Relaxed structures from a DFT study of these cases:
- HfCl4 adsorbed on a full inhibitor layer of isopropanol (bound by iPrOH → C3H7O* + ½ H2; 3.8 per nm²) on bare Ru(0001)
- the reaction HfCl4 → HfCl3* + Cl* at a full inhibitor layer of isopropanol (bound by iPrOH → C3H7O* + ½ H2; 3.8 per nm²) on bare Ru(0001)
- the reaction [C3H7O]* + HfCl4 → Cl* + [C3H7O]HfCl3 at a full inhibitor layer of isopropanol (bound by iPrOH → C3H7O* + ½ H2; 3.8 per nm²) on bare Ru(0001)
- HfCl4 adsorbed on a full inhibitor layer of isopropanol (bound by iPrOH → C3H7O* + ½ H2; 3.8 per nm²), less one molecule per cell, on bare Ru(0001)
- the reaction [C3H7O]* + HfCl4 → Cl* + [C3H7O]HfCl3* at a full inhibitor layer of isopropanol (bound by iPrOH → C3H7O* + ½ H2; 3.8 per nm²), less one molecule per cell, on bare Ru(0001)
- the reaction HfCl4 → HfCl3* + Cl* at a full inhibitor layer of isopropanol (bound by iPrOH → C3H7O* + ½ H2; 3.8 per nm²), less one molecule per cell, on bare Ru(0001)

They can include metastable forms and reference structures, such as a clean host or a free molecule. Learned potentials proposed many of the starting structures, and made any amorphous part.

A slab (C18Cl4H42HfO6Ru100), relaxed in r2SCAN+rVV10 with the first 50 atoms held:
171
Lattice="13.485 0 0 -6.7425 11.6784 0 0 0 30" pbc="T T F"
Ru 0 1.557 6
Ru 2.697 1.557 6
Ru 5.394 1.557 6
Ru 8.091 1.557 6
Ru 10.788 1.557 6
Ru -1.349 3.893 6
Ru 1.348 3.893 6
Ru 4.045 3.893 6
Ru 6.742 3.893 6
Ru 9.439 3.893 6
Ru -2.697 6.229 6
Ru 0 6.229 6
Ru 2.697 6.229 6
Ru 5.394 6.229 6
Ru 8.091 6.229 6
Ru -4.046 8.564 6
Ru -1.349 8.564 6
Ru 1.348 8.564 6
Ru 4.045 8.564 6
Ru 6.742 8.564 6
Ru -5.394 10.9 6
Ru -2.697 10.9 6
Ru 0 10.9 6
Ru 2.697 10.9 6
Ru 5.394 10.9 6
Ru 1.348 0.779 8.126
Ru 4.045 0.779 8.126
Ru 6.742 0.779 8.126
Ru 9.439 0.779 8.126
Ru 12.136 0.779 8.126
Ru 0 3.114 8.126
Ru 2.697 3.114 8.126
Ru 5.394 3.114 8.126
Ru 8.091 3.114 8.126
Ru 10.788 3.114 8.126
Ru -1.349 5.45 8.126
Ru 1.348 5.45 8.126
Ru 4.045 5.45 8.126
Ru 6.742 5.45 8.126
Ru 9.439 5.45 8.126
Ru -2.697 7.786 8.126
Ru 0 7.786 8.126
Ru 2.697 7.786 8.126
Ru 5.394 7.786 8.126
Ru 8.091 7.786 8.126
Ru -4.046 10.121 8.126
Ru -1.349 10.121 8.126
Ru 1.348 10.121 8.126
Ru 4.045 10.121 8.126
Ru 6.742 10.121 8.126
Ru 5.406 1.557 10.248
Ru -1.348 3.899 10.244
Ru 1.36 3.885 10.244
Ru 6.741 3.898 10.24
Ru 9.453 3.895 10.249
Ru 5.395 6.226 10.246
Ru 8.087 6.238 10.244
Ru -4.044 8.566 10.222
Ru 4.047 8.576 10.248
Ru -2.687 10.908 10.219
Ru 2.694 1.545 10.263
Ru 10.786 1.546 10.262
Ru 0.003 1.554 10.256
Ru 8.111 1.552 10.277
Ru 4.049 3.9 10.252
Ru -2.69 6.237 10.279
Ru -0.005 6.237 10.254
Ru 2.686 6.22 10.261
Ru -1.353 8.564 10.254
Ru 1.354 8.56 10.255
Ru 6.742 8.567 10.295
Ru -5.397 10.9 10.266
Ru 0.005 10.905 10.253
Ru 2.699 10.899 10.275
Ru 5.4 10.9 10.259
Ru 4.059 0.773 12.304
Ru 6.754 0.786 12.312
Ru 12.132 0.767 12.275
Ru 2.735 3.114 12.288
Ru 5.376 3.121 12.279
Ru 8.088 3.146 12.28
Ru 10.809 3.103 12.296
Ru -0.019 3.171 12.285
Ru -1.305 5.426 12.307
Ru 6.805 5.421 12.3
Ru 9.403 5.434 12.293
Ru 1.325 5.45 12.294
Ru 4.052 5.487 12.303
Ru -2.739 7.811 12.328
Ru 0.004 7.834 12.306
Ru 2.748 7.755 12.317
Ru 5.368 7.767 12.305
Ru 8.126 7.815 12.314
Ru -3.977 10.147 12.257
Ru -1.341 10.09 12.321
Ru 1.351 10.073 12.31
Ru 4.04 10.137 12.293
Ru 1.314 0.823 12.366
Ru 9.448 0.774 12.366
Ru 6.692 10.096 12.377
O 8.04 4.781 13.911
O 3.996 6.929 13.886
O -0.045 9.284 13.895
O -0.298 4.53 13.967
H 6.656 0.269 14.195
Cl 4.14 2.301 14.237
O 9.495 1.03 14.34
H 10.69 3.385 14.354
H 7.209 2.018 14.491
Cl -4.141 8.022 14.588
O 6.778 9.931 14.573
H 12.06 2.23 14.7
Hf -4.869 10.553 14.662
Cl 1.109 1.198 14.772
C 7.154 1.002 14.892
H 5.036 8.988 14.882
C 11.534 3.124 15.039
H 0.164 6.911 15.007
H 5.765 4.504 15.11
H 2.182 5.345 15.065
H 4.601 11.417 15.118
C -1.012 4.296 15.199
H 3.771 4.594 15.195
H 7.516 6.298 15.159
H -1.529 7.363 15.198
H 1.843 11.106 15.239
C 8.557 0.533 15.254
C 7.771 5.238 15.257
C 3.785 6.751 15.304
H 1.94 7.755 15.262
C -0.199 9.033 15.314
H -2.198 9.697 15.283
H -1.606 5.197 15.384
C -0.516 7.572 15.548
C 5.718 9.594 15.484
C 3.153 5.406 15.567
H 9.863 5.56 15.627
H 3.264 8.851 15.601
H 6.46 1.035 15.735
C 6.583 4.501 15.831
H 4.777 6.799 15.764
C 2.879 7.854 15.8
H 0.758 9.3 15.773
H -1.091 10.948 15.846
C -1.303 9.886 15.875
H 11.023 2.872 15.97
C 5.031 10.855 15.952
H 6.829 3.467 16.071
C 9.006 5.094 16.113
H 0.66 3.309 16.162
H 9.225 4.041 16.288
H 6.796 7.894 16.28
C -0.045 4.117 16.355
H 0.516 5.033 16.528
H 5.736 11.495 16.489
H 2.999 5.259 16.639
H -0.461 7.341 16.616
C 6.268 8.779 16.639
H 4.221 10.592 16.637
C 8.902 1.022 16.658
H 8.716 2.095 16.739
H 6.246 4.993 16.747
H 9.949 0.837 16.888
H 2.684 7.75 16.871
H -1.525 9.605 16.905
Cl -4.17 10.759 16.96
H 8.851 5.584 17.077
H 6.959 9.376 17.237
H -0.602 3.883 17.265
H 5.446 8.46 17.284
H 8.283 0.514 17.401

A slab (C18H42O6Ru100), relaxed in r2SCAN+rVV10 with the first 50 atoms held:
166
Lattice="13.485 0 0 -6.7425 11.6784 0 0 0 25" pbc="T T F"
Ru 0 1.557 6
Ru 2.697 1.557 6
Ru 5.394 1.557 6
Ru 8.091 1.557 6
Ru 10.788 1.557 6
Ru -1.349 3.893 6
Ru 1.348 3.893 6
Ru 4.045 3.893 6
Ru 6.742 3.893 6
Ru 9.439 3.893 6
Ru -2.697 6.229 6
Ru 0 6.229 6
Ru 2.697 6.229 6
Ru 5.394 6.229 6
Ru 8.091 6.229 6
Ru -4.046 8.564 6
Ru -1.349 8.564 6
Ru 1.348 8.564 6
Ru 4.045 8.564 6
Ru 6.742 8.564 6
Ru -5.394 10.9 6
Ru -2.697 10.9 6
Ru 0 10.9 6
Ru 2.697 10.9 6
Ru 5.394 10.9 6
Ru 1.348 0.779 8.126
Ru 4.045 0.779 8.126
Ru 6.742 0.779 8.126
Ru 9.439 0.779 8.126
Ru 12.136 0.779 8.126
Ru 0 3.114 8.126
Ru 2.697 3.114 8.126
Ru 5.394 3.114 8.126
Ru 8.091 3.114 8.126
Ru 10.788 3.114 8.126
Ru -1.349 5.45 8.126
Ru 1.348 5.45 8.126
Ru 4.045 5.45 8.126
Ru 6.742 5.45 8.126
Ru 9.439 5.45 8.126
Ru -2.697 7.786 8.126
Ru 0 7.786 8.126
Ru 2.697 7.786 8.126
Ru 5.394 7.786 8.126
Ru 8.091 7.786 8.126
Ru -4.046 10.121 8.126
Ru -1.349 10.121 8.126
Ru 1.348 10.121 8.126
Ru 4.045 10.121 8.126
Ru 6.742 10.121 8.126
Ru 5.394 1.559 10.244
Ru 10.795 1.553 10.237
Ru 1.352 3.89 10.242
Ru 4.047 3.885 10.24
Ru -2.706 6.23 10.234
Ru 2.691 6.242 10.249
Ru 4.049 8.554 10.214
Ru -5.381 10.893 10.243
Ru -2.698 10.893 10.249
Ru -0.004 10.891 10.239
Ru 0.002 1.55 10.252
Ru 2.704 1.556 10.291
Ru 8.095 1.552 10.262
Ru -1.356 3.898 10.257
Ru 6.737 3.896 10.251
Ru 9.439 3.895 10.255
Ru -0.008 6.235 10.265
Ru 5.402 6.234 10.274
Ru 8.094 6.214 10.254
Ru 1.34 8.55 10.262
Ru -4.034 8.569 10.257
Ru -1.356 8.56 10.283
Ru 6.734 8.556 10.274
Ru 2.691 10.917 10.255
Ru 5.394 10.912 10.256
Ru 1.323 0.746 12.302
Ru 4.07 0.772 12.316
Ru 6.712 0.76 12.308
Ru 9.425 0.77 12.323
Ru 0.003 3.148 12.281
Ru 2.698 3.147 12.313
Ru 5.438 3.132 12.295
Ru 8.041 3.143 12.286
Ru 10.785 3.111 12.305
Ru -1.326 5.426 12.289
Ru 1.353 5.435 12.328
Ru 4.032 5.402 12.303
Ru 6.728 5.441 12.305
Ru 9.456 5.473 12.33
Ru 0.025 7.782 12.306
Ru 2.688 7.822 12.326
Ru 8.051 7.8 12.282
Ru -4.033 10.085 12.298
Ru -1.333 10.137 12.337
Ru 1.347 10.12 12.282
Ru 4.027 10.056 12.272
Ru 6.79 10.155 12.308
Ru 12.134 0.803 12.381
Ru -2.728 7.74 12.361
Ru 5.394 7.795 12.351
O 10.699 1.617 13.828
O 2.685 4.65 13.857
O 4.129 8.675 13.884
O -6.564 11.618 13.925
O -1.209 11.647 13.895
O -3.325 6.447 14.039
H 8.486 7.513 14.635
H 8.033 5.092 14.949
H -4.591 10.201 15.039
H 2.39 0.997 15.118
C 9.27 6.857 15.08
H 5.08 10.019 15.075
H 2.668 10.512 15.062
H -0.913 2.764 15.246
C 4.362 9.2 15.21
H 0.338 11.416 15.201
C 10.679 1.736 15.263
H 0.971 2.027 15.291
H 6.253 2.086 15.262
H 8.831 2.825 15.262
H 4.646 3.716 15.329
H 11.167 3.829 15.29
C 2.714 4.646 15.294
H 4.694 5.475 15.349
C -6.198 11.593 15.312
C -0.738 11.629 15.254
H 8.639 1.073 15.394
H 2.369 6.76 15.354
H 7.344 9.432 15.389
H 0.901 5.792 15.476
H -1.207 9.56 15.51
H 11.074 0.787 15.649
C 1.43 1.1 15.636
H 2.205 3.73 15.613
H 5.807 7.65 15.576
H -2.967 8.51 15.592
C -5.509 10.286 15.635
C 9.247 1.919 15.713
C 11.574 2.887 15.67
C 4.161 4.604 15.735
C 8.583 5.661 15.707
C 1.945 5.853 15.79
C 3.061 9.757 15.751
C 5.772 1.313 15.867
H 4.699 1.519 15.909
H 2.314 8.966 15.853
H 6.351 11.668 15.885
C -1.417 10.51 16.004
H -2.498 10.669 16.025
C -3.416 7.652 16.085
C 4.981 8.142 16.098
H 9.32 5.004 16.175
H 4.248 7.388 16.383
H 7.877 5.993 16.473
H -2.616 7.027 16.491
H 1.606 1.171 16.713
H -5.239 10.242 16.693
H 3.219 10.219 16.729
H 9.191 2.01 16.801
H 11.657 2.944 16.759
H 4.24 4.584 16.825
H 6.176 1.357 16.881
H 1.989 5.92 16.88
H -4.045 7.999 16.907
H 5.37 8.605 17.009
H -1.052 10.46 17.033

A slab (C15ClH35O5Ru100), relaxed in r2SCAN+rVV10 with the first 50 atoms held:
156
Lattice="13.485 0 0 -6.7425 11.6784 0 0 0 30" pbc="T T F"
Ru 0 1.557 6
Ru 2.697 1.557 6
Ru 5.394 1.557 6
Ru 8.091 1.557 6
Ru 10.788 1.557 6
Ru -1.349 3.893 6
Ru 1.348 3.893 6
Ru 4.045 3.893 6
Ru 6.742 3.893 6
Ru 9.439 3.893 6
Ru -2.697 6.229 6
Ru 0 6.229 6
Ru 2.697 6.229 6
Ru 5.394 6.229 6
Ru 8.091 6.229 6
Ru -4.046 8.564 6
Ru -1.349 8.564 6
Ru 1.348 8.564 6
Ru 4.045 8.564 6
Ru 6.742 8.564 6
Ru -5.394 10.9 6
Ru -2.697 10.9 6
Ru 0 10.9 6
Ru 2.697 10.9 6
Ru 5.394 10.9 6
Ru 1.348 0.779 8.126
Ru 4.045 0.779 8.126
Ru 6.742 0.779 8.126
Ru 9.439 0.779 8.126
Ru 12.136 0.779 8.126
Ru 0 3.114 8.126
Ru 2.697 3.114 8.126
Ru 5.394 3.114 8.126
Ru 8.091 3.114 8.126
Ru 10.788 3.114 8.126
Ru -1.349 5.45 8.126
Ru 1.348 5.45 8.126
Ru 4.045 5.45 8.126
Ru 6.742 5.45 8.126
Ru 9.439 5.45 8.126
Ru -2.697 7.786 8.126
Ru 0 7.786 8.126
Ru 2.697 7.786 8.126
Ru 5.394 7.786 8.126
Ru 8.091 7.786 8.126
Ru -4.046 10.121 8.126
Ru -1.349 10.121 8.126
Ru 1.348 10.121 8.126
Ru 4.045 10.121 8.126
Ru 6.742 10.121 8.126
Ru 5.401 1.564 10.241
Ru 10.786 1.554 10.236
Ru 1.36 3.899 10.218
Ru -2.695 6.23 10.25
Ru -4.043 8.561 10.231
Ru 4.047 8.558 10.219
Ru -5.379 10.897 10.239
Ru -2.701 10.898 10.246
Ru -0.002 10.899 10.239
Ru -0.014 1.559 10.269
Ru 2.71 1.566 10.287
Ru 8.095 1.552 10.261
Ru -1.356 3.889 10.269
Ru 4.048 3.886 10.26
Ru 6.738 3.897 10.257
Ru 9.447 3.903 10.258
Ru 0.008 6.234 10.251
Ru 2.686 6.231 10.262
Ru 5.398 6.234 10.26
Ru 8.092 6.228 10.252
Ru -1.34 8.555 10.268
Ru 1.343 8.553 10.25
Ru 6.736 8.553 10.285
Ru 2.697 10.919 10.263
Ru 5.394 10.917 10.265
Ru 1.326 0.742 12.288
Ru 4.081 0.783 12.312
Ru 6.718 0.77 12.316
Ru 9.425 0.777 12.32
Ru 2.699 3.131 12.326
Ru 8.045 3.144 12.287
Ru 10.776 3.149 12.329
Ru 0.047 3.173 12.298
Ru 5.403 3.157 12.303
Ru 4.098 5.435 12.287
Ru 6.748 5.434 12.308
Ru 9.451 5.4 12.301
Ru -1.386 5.463 12.29
Ru 1.346 5.454 12.326
Ru -2.678 7.774 12.322
Ru 0.009 7.757 12.297
Ru 2.704 7.797 12.318
Ru 5.375 7.775 12.317
Ru 8.102 7.773 12.317
Ru -4.037 10.083 12.3
Ru 1.349 10.128 12.283
Ru 4.019 10.056 12.291
Ru -1.317 10.156 12.302
Ru 6.757 10.163 12.292
Ru 12.154 0.769 12.42
O 10.69 1.626 13.807
O 1.379 3.935 13.854
O 3.766 8.744 13.927
O -6.616 11.647 13.892
O -1.259 11.634 13.88
Cl -4.026 8.524 14.261
H 1.575 10.122 14.596
H 1.296 8.418 15.044
H 2.035 1.315 15.112
H 3.37 5.097 15.149
H 8.57 1.035 15.248
C 10.609 1.708 15.247
H -4.307 11.28 15.19
C 0.336 0.001 15.317
H -1.023 2.798 15.27
H 8.755 2.795 15.257
H 3.503 3.35 15.324
C 1.48 4.089 15.285
H 1.05 6.187 15.275
C 3.344 9.085 15.255
C 1.852 9.321 15.308
C -0.908 11.622 15.277
H 0.184 11.558 15.313
H 5.821 2.093 15.354
H 11.018 3.806 15.392
H -0.389 5.17 15.37
H -1.189 9.492 15.399
H 3.841 10.031 15.504
C 1.776 0.371 15.597
H 11.004 0.753 15.619
H 7.391 9.566 15.558
H 5.7 10.059 15.59
H -0.323 0.783 15.711
C 9.161 1.858 15.652
C 11.467 2.862 15.714
H 1.073 3.167 15.721
C 2.941 4.225 15.653
C 0.642 5.273 15.715
C 5.395 1.248 15.903
H 4.307 1.327 15.876
C 6.702 10.338 15.905
C -1.487 10.393 15.943
H 3.265 7.07 15.986
H -2.575 10.431 15.966
H 4.869 7.812 16.087
C 3.799 7.996 16.203
H 1.544 9.656 16.302
H 1.951 0.458 16.673
H 9.07 1.867 16.741
H 3.062 4.345 16.733
H 11.559 2.862 16.803
H 0.644 5.368 16.804
H 5.725 1.304 16.943
H -1.122 10.319 16.971
H 6.733 10.374 16.997
H 3.598 8.278 17.239

A molecule (C3Cl3H7HfO), relaxed in r2SCAN+rVV10:
15
C3Cl3H7HfO
C -1.337 0.479 1.119
C -0.849 0.081 -0.26
C -1.013 -1.398 -0.546
O 0.529 0.422 -0.375
H -1.169 1.54 1.298
H -2.405 0.276 1.213
H -0.808 -0.092 1.884
H -1.374 0.667 -1.022
H -0.469 -1.986 0.195
H -2.067 -1.675 -0.502
H -0.631 -1.645 -1.536
Hf 2.36 0.742 -0.372
Cl 2.863 2.147 -2.156
Cl 2.917 1.742 1.652
Cl 3.452 -1.3 -0.592

A slab (C15Cl4H35HfO5Ru100), relaxed in r2SCAN+rVV10 with the first 50 atoms held:
160
Lattice="13.485 0 0 -6.7425 11.6784 0 0 0 25" pbc="T T F"
Ru 0 1.557 6
Ru 2.697 1.557 6
Ru 5.394 1.557 6
Ru 8.091 1.557 6
Ru 10.788 1.557 6
Ru -1.349 3.893 6
Ru 1.348 3.893 6
Ru 4.045 3.893 6
Ru 6.742 3.893 6
Ru 9.439 3.893 6
Ru -2.697 6.229 6
Ru 0 6.229 6
Ru 2.697 6.229 6
Ru 5.394 6.229 6
Ru 8.091 6.229 6
Ru -4.046 8.564 6
Ru -1.349 8.564 6
Ru 1.348 8.564 6
Ru 4.045 8.564 6
Ru 6.742 8.564 6
Ru -5.394 10.9 6
Ru -2.697 10.9 6
Ru 0 10.9 6
Ru 2.697 10.9 6
Ru 5.394 10.9 6
Ru 1.348 0.779 8.126
Ru 4.045 0.779 8.126
Ru 6.742 0.779 8.126
Ru 9.439 0.779 8.126
Ru 12.136 0.779 8.126
Ru 0 3.114 8.126
Ru 2.697 3.114 8.126
Ru 5.394 3.114 8.126
Ru 8.091 3.114 8.126
Ru 10.788 3.114 8.126
Ru -1.349 5.45 8.126
Ru 1.348 5.45 8.126
Ru 4.045 5.45 8.126
Ru 6.742 5.45 8.126
Ru 9.439 5.45 8.126
Ru -2.697 7.786 8.126
Ru 0 7.786 8.126
Ru 2.697 7.786 8.126
Ru 5.394 7.786 8.126
Ru 8.091 7.786 8.126
Ru -4.046 10.121 8.126
Ru -1.349 10.121 8.126
Ru 1.348 10.121 8.126
Ru 4.045 10.121 8.126
Ru 6.742 10.121 8.126
Ru 10.787 1.559 10.249
Ru 1.353 3.897 10.234
Ru 6.743 3.9 10.249
Ru 9.448 3.886 10.25
Ru -2.684 6.228 10.244
Ru 8.078 6.236 10.196
Ru 4.054 8.553 10.22
Ru -5.39 10.906 10.217
Ru -0.006 10.902 10.222
Ru 0.005 1.568 10.25
Ru 2.695 1.561 10.251
Ru 5.406 1.563 10.254
Ru 8.09 1.553 10.269
Ru -1.352 3.898 10.282
Ru 4.048 3.877 10.253
Ru 0.011 6.228 10.261
Ru 2.684 6.238 10.275
Ru 5.409 6.235 10.278
Ru -4.044 8.57 10.258
Ru -1.341 8.566 10.272
Ru 1.357 8.557 10.283
Ru 6.736 8.559 10.277
Ru -2.693 10.886 10.267
Ru 2.704 10.9 10.269
Ru 5.387 10.898 10.264
Ru 9.444 5.444 12.221
Ru 1.335 0.766 12.31
Ru 4.043 0.83 12.273
Ru 6.732 0.759 12.328
Ru 9.479 0.757 12.29
Ru 12.1 0.773 12.288
Ru 0.004 3.081 12.278
Ru 2.694 3.136 12.337
Ru 5.387 3.093 12.288
Ru 8.05 3.116 12.319
Ru 1.393 5.412 12.343
Ru 4.075 5.431 12.272
Ru 6.751 5.426 12.331
Ru 0.047 7.746 12.299
Ru -2.719 7.824 12.311
Ru 2.71 7.81 12.338
Ru 5.399 7.803 12.321
Ru 8.113 7.762 12.306
Ru -1.331 10.129 12.322
Ru 1.313 10.144 12.309
Ru 4.051 10.111 12.331
Ru -4.053 10.157 12.313
Ru 6.791 10.162 12.298
Ru 10.803 3.072 12.377
Ru -1.335 5.461 12.359
O 4.172 8.61 13.843
O -0.009 10.889 13.837
O -5.476 10.983 13.865
O 1.989 4.194 14.03
Cl 7.525 4.244 14.537
H 3.638 5.384 14.455
Cl -4.049 7.503 14.479
O 10.727 3.039 14.577
H 11.632 1.219 14.694
Hf 10.079 4.899 14.706
Cl -1.095 5.734 14.812
H 4.14 2.965 14.953
C 2.901 4.728 14.994
H 9.224 0.943 15.053
H 1.427 1.69 15.051
H 6.128 7.42 15.172
C 4.504 8.834 15.238
H 5.172 9.705 15.237
H 4.703 0.051 15.251
H 0.171 8.7 15.25
H -1.522 9.217 15.316
C -0.103 10.835 15.279
C -5.787 11.271 15.251
H 6.617 11.465 15.27
H 6.027 1.218 15.434
C 11.111 1.913 15.382
H 1.621 6.401 15.435
H 2.726 9.995 15.468
H 2.775 0.677 15.586
C 5.672 0.228 15.728
C 1.699 0.835 15.677
C 3.685 3.637 15.69
H 7.536 9.176 15.728
C -0.514 9.437 15.681
H 0.901 11.06 15.654
H 4.606 6.747 15.764
C 5.243 7.631 15.779
C 9.856 1.249 15.898
H -0.547 2.852 16.018
C 2.114 5.583 15.964
H 2.555 8.308 15.98
C 3.227 9.166 15.972
H -4.38 9.892 16.111
C -5.458 10.071 16.105
H 3.034 3.053 16.343
H 4.482 4.078 16.293
H 1.344 4.97 16.437
H 10.106 0.364 16.485
H 9.288 1.944 16.523
C 12.069 2.364 16.462
H 1.471 1.074 16.718
H 2.76 5.992 16.744
H 5.542 0.203 16.813
H 5.563 7.811 16.808
H -0.5 9.329 16.768
H 12.408 1.5 17.038
H 3.439 9.454 17.005
H 11.579 3.065 17.142
Cl 9.603 5.139 17.061
H -5.787 10.244 17.133

A slab (C15Cl4H35HfO5Ru100), relaxed in r2SCAN+rVV10 with the first 50 atoms held:
160
Lattice="13.485 0 0 -6.7425 11.6784 0 0 0 25" pbc="T T F"
Ru 0 1.557 6
Ru 2.697 1.557 6
Ru 5.394 1.557 6
Ru 8.091 1.557 6
Ru 10.788 1.557 6
Ru -1.349 3.893 6
Ru 1.348 3.893 6
Ru 4.045 3.893 6
Ru 6.742 3.893 6
Ru 9.439 3.893 6
Ru -2.697 6.229 6
Ru 0 6.229 6
Ru 2.697 6.229 6
Ru 5.394 6.229 6
Ru 8.091 6.229 6
Ru -4.046 8.564 6
Ru -1.349 8.564 6
Ru 1.348 8.564 6
Ru 4.045 8.564 6
Ru 6.742 8.564 6
Ru -5.394 10.9 6
Ru -2.697 10.9 6
Ru 0 10.9 6
Ru 2.697 10.9 6
Ru 5.394 10.9 6
Ru 1.348 0.779 8.126
Ru 4.045 0.779 8.126
Ru 6.742 0.779 8.126
Ru 9.439 0.779 8.126
Ru 12.136 0.779 8.126
Ru 0 3.114 8.126
Ru 2.697 3.114 8.126
Ru 5.394 3.114 8.126
Ru 8.091 3.114 8.126
Ru 10.788 3.114 8.126
Ru -1.349 5.45 8.126
Ru 1.348 5.45 8.126
Ru 4.045 5.45 8.126
Ru 6.742 5.45 8.126
Ru 9.439 5.45 8.126
Ru -2.697 7.786 8.126
Ru 0 7.786 8.126
Ru 2.697 7.786 8.126
Ru 5.394 7.786 8.126
Ru 8.091 7.786 8.126
Ru -4.046 10.121 8.126
Ru -1.349 10.121 8.126
Ru 1.348 10.121 8.126
Ru 4.045 10.121 8.126
Ru 6.742 10.121 8.126
Ru 1.339 3.892 10.239
Ru 4.05 3.881 10.241
Ru 6.741 3.901 10.249
Ru 9.451 3.884 10.239
Ru -2.685 6.226 10.246
Ru 8.075 6.233 10.198
Ru 4.055 8.555 10.22
Ru -5.392 10.906 10.214
Ru -0.006 10.903 10.218
Ru 0.007 1.566 10.259
Ru 2.683 1.554 10.26
Ru 5.401 1.564 10.253
Ru 8.09 1.554 10.269
Ru 10.79 1.564 10.257
Ru -1.352 3.896 10.285
Ru 0.005 6.227 10.263
Ru 2.691 6.239 10.258
Ru 5.403 6.234 10.288
Ru -4.043 8.567 10.251
Ru -1.343 8.569 10.272
Ru 1.353 8.558 10.278
Ru 6.734 8.561 10.276
Ru -2.689 10.886 10.261
Ru 2.706 10.9 10.272
Ru 5.384 10.902 10.262
Ru 9.443 5.446 12.212
Ru 1.338 0.779 12.343
Ru 4.042 0.823 12.271
Ru 6.73 0.763 12.323
Ru 9.482 0.766 12.293
Ru 12.104 0.782 12.293
Ru -0.001 3.072 12.295
Ru 2.704 3.13 12.317
Ru 5.402 3.076 12.287
Ru 8.052 3.123 12.313
Ru 1.396 5.448 12.318
Ru 4.023 5.396 12.292
Ru 6.757 5.43 12.325
Ru -2.729 7.83 12.316
Ru 0.041 7.756 12.295
Ru 2.71 7.818 12.328
Ru 5.391 7.799 12.324
Ru 8.112 7.759 12.307
Ru -4.055 10.146 12.298
Ru -1.333 10.134 12.325
Ru 1.311 10.146 12.304
Ru 4.054 10.123 12.337
Ru 6.781 10.158 12.291
Ru 10.803 3.09 12.393
Ru -1.323 5.466 12.367
O 4.1 8.579 13.825
O -5.409 10.841 13.831
O 0.008 10.906 13.831
O 2.729 4.621 13.871
Cl 7.561 4.306 14.524
Cl -4.067 7.645 14.503
O 10.669 3.149 14.623
Hf 10.096 5.034 14.71
H 9.045 1.075 14.776
H 11.511 1.32 14.842
Cl -1.062 5.857 14.82
H 1.713 2.543 15.208
H 4.191 2.784 15.168
H 6.114 7.58 15.245
H 5.894 11.191 15.21
H 4.955 0.441 15.317
C 2.781 4.392 15.291
H 4.944 4.379 15.306
C 4.21 8.594 15.271
H -0.021 8.742 15.339
H -1.631 9.454 15.35
C -5.51 10.68 15.264
C -0.029 10.894 15.278
H 6.467 1.35 15.422
C 10.884 1.989 15.448
H 0.671 3.968 15.369
H 4.714 6.513 15.397
H 7.809 9.609 15.429
H 2.341 7.569 15.537
H 2.211 9.327 15.455
H 4.655 9.562 15.524
H -3.387 10.528 15.463
H 0.225 0.863 15.605
C 4.11 3.765 15.648
H 1.014 10.969 15.601
C 5.958 0.439 15.746
H 2.715 0.487 15.699
C 9.559 1.315 15.719
C 1.612 3.52 15.69
C 5.128 7.475 15.706
C -0.613 9.574 15.727
H 2.688 5.38 15.76
C 2.815 8.506 15.841
C 6.795 11.474 15.76
C -4.207 11.104 15.89
H 9.719 0.385 16.27
H 8.905 1.969 16.303
H -0.922 2.859 16.481
C 11.61 2.386 16.715
H 4.196 3.634 16.73
H 5.876 0.447 16.836
H 1.586 3.383 16.774
H 5.246 7.476 16.792
H -0.63 9.508 16.818
H 6.636 11.294 16.826
H 2.834 8.559 16.932
Cl 9.551 5.351 17.046
H -4.225 10.939 16.97
H 11.802 1.5 17.322
H 11.007 3.083 17.299
